Relaxed structures from a DFT study of cyclo[C(CH(CH3)2)CHCHC(CH3)(O)CHCH] adsorbed on Ru(10-11)

They can include metastable forms and reference structures, such as a clean host or a free molecule. Learned potentials proposed many of the starting structures, and made any amorphous part.

A slab (C10H14ORu96), relaxed in rev-vdW-DF2 with the first 48 atoms held:
121
Lattice="12.7002 0 0 -2.2867 12.4927 0 0 0 25" pbc="T T F"
Ru -0.196 1.928 6
Ru 6.154 1.928 6
Ru 1.54 4.01 6
Ru 7.89 4.01 6
Ru 3.275 6.092 6
Ru 9.625 6.092 6
Ru -1.339 8.174 6
Ru 5.011 8.174 6
Ru 0.396 10.256 6
Ru 6.746 10.256 6
Ru 2.132 12.338 6
Ru 8.482 12.338 6
Ru 2.401 1.528 6.343
Ru 8.751 1.528 6.343
Ru 4.136 3.61 6.343
Ru 10.486 3.61 6.343
Ru -0.478 5.692 6.343
Ru 5.872 5.692 6.343
Ru 1.257 7.774 6.343
Ru 7.607 7.774 6.343
Ru 2.993 9.856 6.343
Ru 9.343 9.856 6.343
Ru -1.622 11.938 6.343
Ru 4.728 11.938 6.343
Ru 4.419 1.61 8.058
Ru 10.769 1.61 8.058
Ru -0.196 3.692 8.058
Ru 6.154 3.692 8.058
Ru 1.54 5.774 8.058
Ru 7.89 5.774 8.058
Ru 3.275 7.856 8.058
Ru 9.625 7.856 8.058
Ru -1.339 9.939 8.058
Ru 5.011 9.939 8.058
Ru 0.396 12.021 8.058
Ru 6.746 12.021 8.058
Ru 0.665 1.21 8.401
Ru 7.015 1.21 8.401
Ru 2.401 3.292 8.401
Ru 8.751 3.292 8.401
Ru 4.136 5.374 8.401
Ru 10.486 5.374 8.401
Ru -0.478 7.456 8.401
Ru 5.872 7.456 8.401
Ru 1.257 9.539 8.401
Ru 7.607 9.539 8.401
Ru 2.993 11.621 8.401
Ru 9.343 11.621 8.401
Ru 9.025 1.295 10.149
Ru 7.89 7.518 10.143
Ru 3.26 9.636 10.145
Ru -1.344 11.716 10.138
Ru 2.68 1.303 10.152
Ru 4.416 3.382 10.157
Ru 10.761 3.377 10.155
Ru -0.204 5.465 10.151
Ru 6.147 5.466 10.163
Ru 1.522 7.545 10.16
Ru 9.618 9.64 10.168
Ru 5.011 11.708 10.152
Ru 5.272 0.903 10.476
Ru 11.62 0.907 10.472
Ru 0.664 2.989 10.478
Ru 7.016 2.98 10.486
Ru 2.395 5.064 10.484
Ru 8.738 5.065 10.485
Ru 4.126 7.145 10.485
Ru 10.472 7.159 10.484
Ru -0.504 9.233 10.495
Ru 5.861 9.214 10.473
Ru 1.238 11.307 10.481
Ru 7.595 11.31 10.461
Ru 7.351 0.938 12.147
Ru 0.981 0.985 12.129
Ru 2.711 3.04 12.147
Ru 9.082 3.003 12.148
Ru 4.434 5.119 12.149
Ru 10.782 5.122 12.135
Ru -0.187 7.203 12.15
Ru 1.544 9.288 12.149
Ru 7.871 9.286 12.109
Ru 3.293 11.377 12.146
Ru 9.627 11.426 12.111
Ru 6.157 7.187 12.156
Ru 3.546 0.584 12.427
Ru 5.287 2.655 12.424
Ru 11.646 2.688 12.428
Ru 0.651 4.745 12.424
Ru 7 4.705 12.425
Ru 2.384 6.827 12.429
Ru 4.093 8.908 12.406
Ru -0.455 11.026 12.412
Ru 8.799 6.798 12.504
Ru 10.51 8.978 12.547
Ru 5.835 10.956 12.462
Ru 9.915 0.564 12.569
O 8.853 11.812 13.941
C 7.334 8.398 14.139
C 7.395 9.852 14.098
H 6.32 7.962 14.295
H 6.42 10.357 14.387
C 8.463 7.545 14.523
C 9.851 9.672 14.535
C 9.747 8.242 14.613
C 8.61 10.57 14.672
H 9.717 5.035 14.797
H 10.581 7.686 15.045
H 10.735 10.112 15.015
H 7.311 5.829 15.058
C 8.153 6.403 15.501
C 9.316 5.439 15.742
C 8.385 10.977 16.13
H 7.523 11.659 16.195
H 8.976 4.587 16.35
H 10.139 5.926 16.288
H 9.273 11.498 16.518
H 6.793 7.641 16.71
C 7.668 6.987 16.84
H 8.188 10.091 16.751
H 8.471 7.573 17.317
H 7.387 6.177 17.529

A slab (C10H14ORu96), relaxed in rev-vdW-DF2 with the first 48 atoms held:
121
Lattice="12.7002 0 0 -2.2867 12.4927 0 0 0 25" pbc="T T F"
Ru -0.196 1.928 6
Ru 6.154 1.928 6
Ru 1.54 4.01 6
Ru 7.89 4.01 6
Ru 3.275 6.092 6
Ru 9.625 6.092 6
Ru -1.339 8.174 6
Ru 5.011 8.174 6
Ru 0.396 10.256 6
Ru 6.746 10.256 6
Ru 2.132 12.338 6
Ru 8.482 12.338 6
Ru 2.401 1.528 6.343
Ru 8.751 1.528 6.343
Ru 4.136 3.61 6.343
Ru 10.486 3.61 6.343
Ru -0.478 5.692 6.343
Ru 5.872 5.692 6.343
Ru 1.257 7.774 6.343
Ru 7.607 7.774 6.343
Ru 2.993 9.856 6.343
Ru 9.343 9.856 6.343
Ru -1.622 11.938 6.343
Ru 4.728 11.938 6.343
Ru 4.419 1.61 8.058
Ru 10.769 1.61 8.058
Ru -0.196 3.692 8.058
Ru 6.154 3.692 8.058
Ru 1.54 5.774 8.058
Ru 7.89 5.774 8.058
Ru 3.275 7.856 8.058
Ru 9.625 7.856 8.058
Ru -1.339 9.939 8.058
Ru 5.011 9.939 8.058
Ru 0.396 12.021 8.058
Ru 6.746 12.021 8.058
Ru 0.665 1.21 8.401
Ru 7.015 1.21 8.401
Ru 2.401 3.292 8.401
Ru 8.751 3.292 8.401
Ru 4.136 5.374 8.401
Ru 10.486 5.374 8.401
Ru -0.478 7.456 8.401
Ru 5.872 7.456 8.401
Ru 1.257 9.539 8.401
Ru 7.607 9.539 8.401
Ru 2.993 11.621 8.401
Ru 9.343 11.621 8.401
Ru 9.019 1.306 10.15
Ru 4.421 3.383 10.142
Ru 1.524 7.55 10.15
Ru 7.883 7.544 10.15
Ru -1.347 11.699 10.142
Ru 2.669 1.304 10.154
Ru 10.764 3.381 10.157
Ru -0.203 5.46 10.157
Ru 6.147 5.468 10.152
Ru 3.271 9.628 10.153
Ru 9.613 9.626 10.152
Ru 5.003 11.705 10.153
Ru 5.252 0.906 10.49
Ru 11.637 0.908 10.492
Ru 0.682 2.96 10.498
Ru 6.992 2.979 10.488
Ru 2.386 5.046 10.492
Ru 8.74 5.057 10.47
Ru 4.125 7.148 10.475
Ru 10.484 7.149 10.47
Ru -0.487 9.242 10.489
Ru 5.867 9.225 10.478
Ru 1.24 11.328 10.49
Ru 7.596 11.313 10.475
Ru 7.331 0.95 12.141
Ru 9.055 3.035 12.136
Ru 4.444 5.155 12.131
Ru 10.754 5.151 12.123
Ru -0.171 7.203 12.136
Ru 6.182 7.207 12.142
Ru 1.57 9.275 12.142
Ru 7.908 9.278 12.142
Ru 3.309 11.357 12.142
Ru 9.614 11.357 12.131
Ru 0.919 0.961 12.166
Ru 2.692 3.087 12.167
Ru 9.882 0.578 12.418
Ru 5.323 2.684 12.431
Ru 7.013 4.749 12.424
Ru 2.395 6.833 12.418
Ru 8.746 6.825 12.426
Ru 4.133 8.902 12.425
Ru 10.476 8.904 12.424
Ru -0.497 10.937 12.431
Ru 5.872 10.989 12.425
Ru 3.597 0.531 12.531
Ru 11.585 2.633 12.501
Ru 0.68 4.787 12.501
O 0.103 3.444 13.988
C 0.901 1.155 14.283
C 2.497 3.067 14.284
C 2.037 0.248 14.39
C 3.593 2.113 14.394
H 6.206 0.019 14.686
H -0.038 0.733 14.664
C 3.389 0.701 14.66
H 4.57 2.539 14.686
C 1.104 2.608 14.68
H 2.744 4.067 14.665
H 2.175 10.518 14.706
H -0.494 11.702 14.679
C 5.748 0.345 15.638
H 5.929 1.424 15.744
C 1.831 10.937 15.669
C 1.98 12.46 15.683
H 0.798 10.599 15.835
C 0.844 2.824 16.173
H -0.18 2.515 16.43
H 0.965 3.887 16.43
H 2.451 10.498 16.464
H 3.997 12.333 16.455
H 3.874 0.321 16.661
H 1.556 2.23 16.766

A slab (C10H14ORu96), relaxed in rev-vdW-DF2 with the first 48 atoms held:
121
Lattice="12.7002 0 0 -2.2867 12.4927 0 0 0 25" pbc="T T F"
Ru -0.196 1.928 6
Ru 6.154 1.928 6
Ru 1.54 4.01 6
Ru 7.89 4.01 6
Ru 3.275 6.092 6
Ru 9.625 6.092 6
Ru -1.339 8.174 6
Ru 5.011 8.174 6
Ru 0.396 10.256 6
Ru 6.746 10.256 6
Ru 2.132 12.338 6
Ru 8.482 12.338 6
Ru 2.401 1.528 6.343
Ru 8.751 1.528 6.343
Ru 4.136 3.61 6.343
Ru 10.486 3.61 6.343
Ru -0.478 5.692 6.343
Ru 5.872 5.692 6.343
Ru 1.257 7.774 6.343
Ru 7.607 7.774 6.343
Ru 2.993 9.856 6.343
Ru 9.343 9.856 6.343
Ru -1.622 11.938 6.343
Ru 4.728 11.938 6.343
Ru 4.419 1.61 8.058
Ru 10.769 1.61 8.058
Ru -0.196 3.692 8.058
Ru 6.154 3.692 8.058
Ru 1.54 5.774 8.058
Ru 7.89 5.774 8.058
Ru 3.275 7.856 8.058
Ru 9.625 7.856 8.058
Ru -1.339 9.939 8.058
Ru 5.011 9.939 8.058
Ru 0.396 12.021 8.058
Ru 6.746 12.021 8.058
Ru 0.665 1.21 8.401
Ru 7.015 1.21 8.401
Ru 2.401 3.292 8.401
Ru 8.751 3.292 8.401
Ru 4.136 5.374 8.401
Ru 10.486 5.374 8.401
Ru -0.478 7.456 8.401
Ru 5.872 7.456 8.401
Ru 1.257 9.539 8.401
Ru 7.607 9.539 8.401
Ru 2.993 11.621 8.401
Ru 9.343 11.621 8.401
Ru 2.675 1.288 10.143
Ru 10.756 3.388 10.149
Ru 6.155 5.467 10.141
Ru 3.26 9.63 10.149
Ru 9.619 9.626 10.15
Ru 9.026 1.294 10.153
Ru 4.404 3.387 10.151
Ru -0.201 5.462 10.158
Ru 1.533 7.542 10.158
Ru 7.883 7.551 10.152
Ru -1.352 11.708 10.151
Ru 5.006 11.71 10.155
Ru 5.263 0.919 10.491
Ru 11.618 0.901 10.475
Ru 0.672 2.99 10.492
Ru 6.989 2.988 10.488
Ru 2.417 5.041 10.499
Ru 8.728 5.061 10.488
Ru 4.122 7.128 10.494
Ru 10.476 7.139 10.47
Ru -0.48 9.232 10.47
Ru 5.86 9.229 10.476
Ru 1.25 11.324 10.489
Ru 7.602 11.306 10.48
Ru 0.935 0.946 12.129
Ru 7.33 0.944 12.139
Ru 9.066 3.03 12.141
Ru 10.791 5.117 12.136
Ru -0.21 7.233 12.123
Ru 6.18 7.236 12.133
Ru 1.565 9.286 12.136
Ru 7.917 9.29 12.143
Ru 3.306 11.36 12.145
Ru 9.644 11.36 12.142
Ru 2.654 3.039 12.168
Ru 4.428 5.169 12.169
Ru 3.526 0.524 12.436
Ru 9.894 0.578 12.426
Ru 11.617 2.66 12.418
Ru 7.059 4.768 12.426
Ru 8.749 6.832 12.424
Ru 4.13 8.916 12.419
Ru 10.482 8.908 12.426
Ru -0.489 10.986 12.423
Ru 5.865 10.986 12.428
Ru 5.333 2.627 12.511
Ru 0.621 4.714 12.501
Ru 2.417 6.869 12.503
O 1.849 5.519 13.985
C 2.612 3.223 14.285
C 4.244 5.114 14.291
C 3.737 2.302 14.357
C 5.325 4.146 14.435
H 3.498 1.255 14.642
H 7.893 2.385 14.641
C 5.092 2.738 14.638
H 1.669 2.812 14.667
H 6.307 4.544 14.744
C 2.839 4.673 14.682
H 4.497 6.111 14.678
H 5.931 0.845 15.129
C 5.963 1.87 15.545
C 7.422 2.31 15.637
H 7.522 3.285 16.14
H 7.998 1.577 16.22
C 2.573 4.898 16.172
H 1.544 4.602 16.423
H 2.705 5.96 16.425
H 3.273 4.297 16.773
H 4.301 1.479 16.936
C 5.341 1.837 16.954
H 5.35 2.843 17.404
H 5.92 1.169 17.609
